Relaxed structures: I-42d CuGaSe2(101) on R-3m SrCN2(01-12)

2 cells of CuGaSe2(101) on 3 of SrCN2(01-12), with [010] along [01-1-1]; the film is strained by −1.1% and −4.2% in the plane and +2.4% along its normal. The learned potential PET-MAD placed the film on the substrate, for up to three pairs of terminations. DFT then relaxed up to 6 Å on each side of the interface, with the rest of the substrate held and the rest of the film rigid, and the same atoms of each slab alone.

The interface (18 C, 20 Cu, 20 Ga, 36 N, 40 Se and 18 Sr atoms), relaxed in r2SCAN+rVV10:
152
Lattice="0 5.533 0 -11.8565 0 0 0 0 56" pbc="T T F"
N -11.855 2.302 6.614
N -7.903 2.302 6.614
N -3.95 2.302 6.614
C -11.854 1.136 6.967
C -7.902 1.136 6.967
C -3.95 1.136 6.967
Sr -9.877 3.843 7.011
Sr -5.925 3.843 7.011
Sr -1.973 3.843 7.011
N -11.853 5.491 7.35
N -7.901 5.491 7.35
N -3.949 5.491 7.35
N -9.881 3.756 9.574
N -5.929 3.756 9.574
N -1.977 3.756 9.574
C -9.882 2.625 10.05
C -5.929 2.625 10.05
C -1.977 2.625 10.05
Sr -7.904 5.396 10.011
Sr -3.952 5.396 10.011
Sr 0.001 5.396 10.011
N -9.881 1.496 10.53
N -5.929 1.496 10.53
N -1.977 1.496 10.53
N -7.904 5.188 12.643
N -3.952 5.188 12.643
N 0 5.188 12.643
Sr -9.88 1.298 13.152
Sr -5.928 1.298 13.152
Sr -1.976 1.298 13.152
C -7.904 4.065 13.152
C -3.952 4.065 13.152
C 0 4.065 13.152
N -7.904 2.942 13.66
N -3.952 2.942 13.66
N 0 2.942 13.66
N -9.88 1.066 15.762
N -5.928 1.066 15.762
N -1.976 1.066 15.762
Sr -7.904 2.71 16.27
Sr -3.952 2.71 16.27
Sr 0 2.71 16.27
C -9.88 5.476 16.27
C -5.928 5.476 16.27
C -1.976 5.476 16.27
N -9.88 4.354 16.778
N -5.928 4.354 16.778
N -1.976 4.354 16.778
N -11.853 2.49 18.872
N -7.877 2.48 18.896
N -3.966 2.554 18.881
C -3.975 1.407 19.323
Sr -5.937 4.19 19.347
C -11.8 1.36 19.352
C -7.923 1.37 19.422
Sr -9.874 4.09 19.406
Sr -1.961 4.157 19.408
N -11.741 0.232 19.838
N -3.99 0.262 19.77
N -7.967 0.259 19.952
N -1.927 1.865 21.819
C -1.946 3.064 22.039
N -5.853 4.146 21.952
N -9.935 3.95 22.099
N -1.966 4.292 22.165
Sr -0.003 0.321 22.427
Sr -3.906 0.359 22.352
C -5.911 3.014 22.4
Sr -7.926 0.166 22.53
C -9.895 2.897 22.721
N -5.973 1.861 22.857
N -9.85 1.817 23.34
Cu -6.315 2.166 24.796
Se -2.008 1.373 24.96
Se -7.795 3.934 25.086
Cu -9.383 2.094 25.291
Cu -0.851 5.107 25.625
Cu -3.294 5.421 26.253
Se -11.24 3.596 26.414
Se -5.414 0.914 26.5
Ga -1.29 2.268 27.08
Ga -7.298 5.03 27.072
Se -9.079 1.066 27.521
Se -3.077 3.721 27.792
Ga -10.781 5.091 28.301
Ga -4.974 2.358 28.371
Se -0.765 0.933 29.011
Se -6.796 3.736 29.034
Cu -8.586 2.239 29.562
Cu -2.586 5.101 29.658
Se -4.397 0.965 30.251
Se -10.325 3.732 30.251
Cu -0.252 2.292 30.883
Cu -6.181 5.059 30.883
Se -7.947 0.987 31.522
Se -2.018 3.753 31.522
Ga -3.826 2.332 32.157
Ga -9.754 5.098 32.157
Se -11.545 1.01 32.807
Se -5.616 3.777 32.807
Ga -7.404 2.329 33.457
Ga -1.476 5.095 33.457
Se -3.278 0.99 34.092
Se -9.206 3.756 34.092
Cu -10.966 2.288 34.73
Cu -5.038 5.055 34.73
Se -6.819 0.965 35.361
Se -0.891 3.732 35.361
Cu -2.675 2.292 35.992
Cu -8.603 5.059 35.992
Se -10.369 0.987 36.632
Se -4.441 3.753 36.632
Ga -6.248 2.332 37.267
Ga -0.32 5.098 37.267
Se -2.11 1.01 37.917
Se -8.039 3.777 37.917
Ga -9.826 2.329 38.566
Ga -3.898 5.095 38.566
Se -5.7 0.99 39.202
Se -11.629 3.756 39.202
Cu -1.532 2.288 39.84
Cu -7.461 5.055 39.84
Se -9.242 0.965 40.471
Se -3.313 3.732 40.471
Cu -5.097 2.292 41.102
Cu -11.025 5.059 41.102
Se -0.935 0.987 41.741
Se -6.863 3.753 41.741
Ga -8.671 2.332 42.377
Ga -2.742 5.098 42.377
Se -4.533 1.01 43.027
Se -10.461 3.777 43.027
Ga -0.392 2.329 43.676
Ga -6.32 5.095 43.676
Se -8.143 0.975 44.303
Se -2.215 3.742 44.303
Cu -4.019 2.332 44.965
Cu -9.947 5.098 44.965
Se -11.764 0.965 45.586
Se -5.836 3.732 45.586
Cu -7.527 2.166 46.282
Cu -1.598 4.932 46.282
Se -3.451 0.864 46.752
Se -9.379 3.631 46.752
Ga -11.284 2.338 47.542
Ga -5.356 5.104 47.542
Ga -3.107 2.697 48.185
Ga -9.035 5.463 48.185
Se -7.011 1.084 48.34
Se -1.083 3.851 48.34
Se -10.737 0.931 49.373
Se -4.808 3.698 49.373

The strained slab of I-42d CuGaSe2(101) alone (20 Cu, 20 Ga and 40 Se atoms), relaxed in r2SCAN+rVV10:
80
Lattice="0 5.533 0 -11.8565 0 0 0 0 38.4" pbc="T T F"
Se -1.963 1.411 6.911
Se -7.891 4.177 6.911
Cu -6.606 2.487 7.579
Cu -0.679 5.253 7.58
Cu -9.108 2.672 8.217
Cu -3.18 5.438 8.216
Se -5.359 0.905 8.586
Se -11.287 3.672 8.586
Ga -1.347 2.246 9.064
Ga -7.276 5.012 9.064
Se -9.005 0.997 9.837
Se -3.076 3.764 9.837
Ga -4.934 2.365 10.475
Ga -10.863 5.132 10.475
Se -0.822 1.007 11.096
Se -6.75 3.774 11.096
Cu -8.517 2.326 11.752
Cu -2.589 5.092 11.752
Se -4.397 0.979 12.37
Se -10.325 3.745 12.37
Cu -0.252 2.306 13.002
Cu -6.18 5.072 13.002
Se -7.947 1 13.641
Se -2.018 3.767 13.641
Ga -3.826 2.345 14.277
Ga -9.754 5.112 14.277
Se -11.544 1.024 14.926
Se -5.616 3.79 14.926
Ga -7.404 2.342 15.576
Ga -1.476 5.109 15.576
Se -3.278 1.003 16.212
Se -9.206 3.77 16.212
Cu -10.966 2.302 16.849
Cu -5.038 5.068 16.849
Se -6.819 0.979 17.48
Se -0.891 3.745 17.48
Cu -2.675 2.306 18.112
Cu -8.603 5.072 18.112
Se -10.369 1 18.751
Se -4.441 3.767 18.751
Ga -6.248 2.345 19.387
Ga -0.32 5.112 19.387
Se -2.11 1.024 20.036
Se -8.039 3.79 20.036
Ga -9.826 2.342 20.686
Ga -3.898 5.109 20.686
Se -5.7 1.003 21.322
Se -11.629 3.77 21.322
Cu -1.532 2.302 21.959
Cu -7.46 5.068 21.959
Se -9.242 0.979 22.59
Se -3.313 3.745 22.59
Cu -5.097 2.306 23.222
Cu -11.025 5.072 23.222
Se -0.935 1 23.861
Se -6.863 3.767 23.861
Ga -8.671 2.345 24.497
Ga -2.742 5.112 24.497
Se -4.532 1.024 25.146
Se -10.461 3.79 25.146
Ga -0.392 2.342 25.796
Ga -6.32 5.109 25.796
Se -8.143 0.989 26.422
Se -2.214 3.755 26.422
Cu -4.019 2.345 27.084
Cu -9.947 5.112 27.084
Se -11.764 0.979 27.705
Se -5.835 3.745 27.705
Cu -7.527 2.179 28.401
Cu -1.598 4.946 28.401
Se -3.451 0.878 28.871
Se -9.379 3.644 28.871
Ga -11.284 2.351 29.661
Ga -5.356 5.117 29.661
Ga -3.106 2.71 30.305
Ga -9.035 5.477 30.305
Se -7.011 1.098 30.46
Se -1.083 3.864 30.46
Se -10.736 0.945 31.492
Se -4.808 3.711 31.492

The interface (18 C, 20 Cu, 20 Ga, 36 N, 40 Se and 18 Sr atoms), relaxed in r2SCAN+rVV10:
152
Lattice="0 5.533 0 -11.8565 0 0 0 0 56" pbc="T T F"
N -11.855 2.302 6.593
N -7.903 2.302 6.593
N -3.95 2.302 6.593
C -11.854 1.136 6.946
C -7.902 1.136 6.946
C -3.95 1.136 6.946
Sr -9.877 3.843 6.99
Sr -5.925 3.843 6.99
Sr -1.973 3.843 6.99
N -11.853 5.491 7.329
N -7.901 5.491 7.329
N -3.949 5.491 7.329
N -9.881 3.756 9.554
N -5.929 3.756 9.554
N -1.977 3.756 9.554
C -9.882 2.625 10.029
C -5.929 2.625 10.029
C -1.977 2.625 10.029
Sr -7.904 5.396 9.99
Sr -3.952 5.396 9.99
Sr 0.001 5.396 9.99
N -9.881 1.496 10.509
N -5.929 1.496 10.509
N -1.977 1.496 10.509
N -7.904 5.188 12.623
N -3.952 5.188 12.623
N 0 5.188 12.623
Sr -9.88 1.298 13.131
Sr -5.928 1.298 13.131
Sr -1.976 1.298 13.131
C -7.904 4.065 13.131
C -3.952 4.065 13.131
C 0 4.065 13.131
N -7.904 2.942 13.639
N -3.952 2.942 13.639
N 0 2.942 13.639
N -9.88 1.066 15.741
N -5.928 1.066 15.741
N -1.976 1.066 15.741
Sr -7.904 2.71 16.249
Sr -3.952 2.71 16.249
Sr 0 2.71 16.249
C -9.88 5.476 16.249
C -5.928 5.476 16.249
C -1.976 5.476 16.249
N -9.88 4.354 16.757
N -5.928 4.354 16.757
N -1.976 4.354 16.757
N -7.891 2.438 18.848
N -3.936 2.485 18.87
N -0.016 2.58 18.855
C -11.854 1.411 19.233
C -7.845 1.328 19.373
C -4.004 1.367 19.375
Sr -9.859 4.128 19.394
Sr -5.938 4.085 19.355
Sr -1.984 4.189 19.364
N -11.837 0.25 19.63
N -7.793 0.217 19.903
N -4.074 0.247 19.884
N -9.67 1.974 21.838
C -9.84 3.163 22.05
N -1.865 4.418 22.009
N -6.021 3.897 22.058
Sr -11.843 0.602 22.201
C -1.99 3.201 22.17
N -10.012 4.381 22.152
N -2.123 1.994 22.277
Sr -3.909 0.3 22.448
Sr -7.983 0.249 22.5
C -6.018 2.915 22.76
N -6.005 1.895 23.507
Se -9.989 1.194 24.938
Se -3.767 3.89 24.917
Ga -5.713 2.603 25.343
Se -7.574 4.072 25.828
Se -1.753 1.265 25.929
Ga -11.605 0.135 26.221
Ga -9.246 2.635 26.685
Ga -3.48 5.324 26.748
Se -5.337 1.205 27.292
Se -11.196 3.805 27.534
Cu -1.238 2.409 27.945
Cu -7.073 5.199 27.872
Se -8.799 1.195 28.591
Se -2.941 3.941 28.642
Cu -4.772 2.514 29.208
Cu -10.628 5.357 29.233
Se -0.591 1.2 29.897
Se -6.53 3.986 29.865
Ga -8.347 2.566 30.517
Ga -2.419 5.332 30.517
Se -4.209 1.244 31.167
Se -10.137 4.01 31.167
Ga -0.068 2.562 31.816
Ga -5.996 5.329 31.816
Se -7.799 1.223 32.452
Se -1.871 3.99 32.452
Cu -3.631 2.522 33.09
Cu -9.559 5.288 33.09
Se -11.34 1.199 33.721
Se -5.412 3.965 33.721
Cu -7.195 2.526 34.352
Cu -1.267 5.292 34.352
Se -3.033 1.22 34.991
Se -8.962 3.987 34.991
Ga -10.769 2.566 35.627
Ga -4.841 5.332 35.627
Se -6.631 1.244 36.276
Se -0.703 4.01 36.276
Ga -2.49 2.562 36.926
Ga -8.419 5.329 36.926
Se -10.221 1.223 37.562
Se -4.293 3.99 37.562
Cu -6.053 2.522 38.2
Cu -0.125 5.288 38.2
Se -1.906 1.199 38.83
Se -7.834 3.965 38.83
Cu -9.618 2.526 39.462
Cu -3.689 5.292 39.462
Se -5.456 1.22 40.101
Se -11.384 3.987 40.101
Ga -1.335 2.566 40.737
Ga -7.263 5.332 40.737
Se -9.053 1.244 41.386
Se -3.125 4.01 41.386
Ga -4.913 2.562 42.036
Ga -10.841 5.329 42.036
Se -0.787 1.223 42.672
Se -6.715 3.99 42.672
Cu -8.475 2.522 43.309
Cu -2.547 5.288 43.309
Se -4.328 1.199 43.94
Se -10.257 3.965 43.94
Cu -0.205 2.545 44.558
Cu -6.133 5.311 44.558
Se -7.905 1.224 45.222
Se -1.977 3.991 45.222
Ga -3.793 2.583 45.84
Ga -9.721 5.349 45.84
Se -11.574 1.219 46.472
Se -5.646 3.985 46.472
Ga -7.385 2.482 47.248
Ga -1.456 5.248 47.248
Se -3.387 1.117 47.716
Se -9.315 3.884 47.716
Cu -5.567 0.132 48.098
Cu -11.495 2.898 48.098
Cu -2.126 2.703 48.691
Cu -8.054 5.47 48.691
Se -6.79 1.635 49.398
Se -0.862 4.401 49.398

The strained slab of I-42d CuGaSe2(101) alone (20 Cu, 20 Ga and 40 Se atoms), relaxed in r2SCAN+rVV10:
80
Lattice="0 5.533 0 -11.8565 0 0 0 0 38.4" pbc="T T F"
Se -9.87 1.17 6.913
Se -3.941 3.936 6.913
Se -1.739 1.326 7.934
Se -7.668 4.092 7.935
Ga -11.575 0.171 8.098
Ga -5.647 2.937 8.097
Ga -9.322 2.581 8.738
Ga -3.393 5.348 8.738
Se -5.296 1.108 9.533
Se -11.226 3.875 9.534
Cu -1.219 2.4 9.996
Cu -7.147 5.167 9.996
Se -8.839 1.205 10.692
Se -2.911 3.971 10.692
Cu -4.728 2.574 11.321
Cu -10.656 5.341 11.321
Se -0.607 1.213 11.978
Se -6.535 3.98 11.978
Ga -8.354 2.566 12.606
Ga -2.426 5.332 12.606
Se -4.216 1.244 13.255
Se -10.145 4.011 13.255
Ga -0.076 2.563 13.905
Ga -6.004 5.329 13.905
Se -7.806 1.224 14.541
Se -1.878 3.99 14.541
Cu -3.638 2.522 15.178
Cu -9.567 5.289 15.178
Se -11.348 1.199 15.809
Se -5.42 3.966 15.809
Cu -7.203 2.526 16.441
Cu -1.275 5.293 16.441
Se -3.041 1.22 17.08
Se -8.969 3.987 17.08
Ga -10.777 2.566 17.716
Ga -4.848 5.332 17.716
Se -6.639 1.244 18.365
Se -0.711 4.011 18.365
Ga -2.498 2.563 19.015
Ga -8.426 5.329 19.015
Se -10.229 1.224 19.651
Se -4.301 3.99 19.651
Cu -6.061 2.522 20.288
Cu -0.132 5.289 20.288
Se -1.913 1.199 20.919
Se -7.842 3.966 20.919
Cu -9.625 2.526 21.551
Cu -3.697 5.293 21.551
Se -5.463 1.22 22.19
Se -11.392 3.987 22.19
Ga -1.343 2.566 22.826
Ga -7.271 5.332 22.826
Se -9.061 1.244 23.475
Se -3.133 4.011 23.475
Ga -4.92 2.563 24.125
Ga -10.849 5.329 24.125
Se -0.795 1.224 24.761
Se -6.723 3.99 24.761
Cu -8.483 2.522 25.398
Cu -2.555 5.289 25.398
Se -4.336 1.199 26.029
Se -10.264 3.966 26.029
Cu -0.213 2.545 26.647
Cu -6.141 5.312 26.647
Se -7.912 1.225 27.311
Se -1.984 3.991 27.311
Ga -3.8 2.583 27.929
Ga -9.729 5.35 27.929
Se -11.581 1.219 28.561
Se -5.653 3.986 28.561
Ga -7.392 2.482 29.337
Ga -1.464 5.249 29.337
Se -3.394 1.117 29.805
Se -9.322 3.884 29.805
Cu -5.575 0.132 30.187
Cu -11.503 2.899 30.187
Cu -2.133 2.704 30.779
Cu -8.061 5.47 30.779
Se -6.798 1.635 31.487
Se -0.869 4.402 31.487
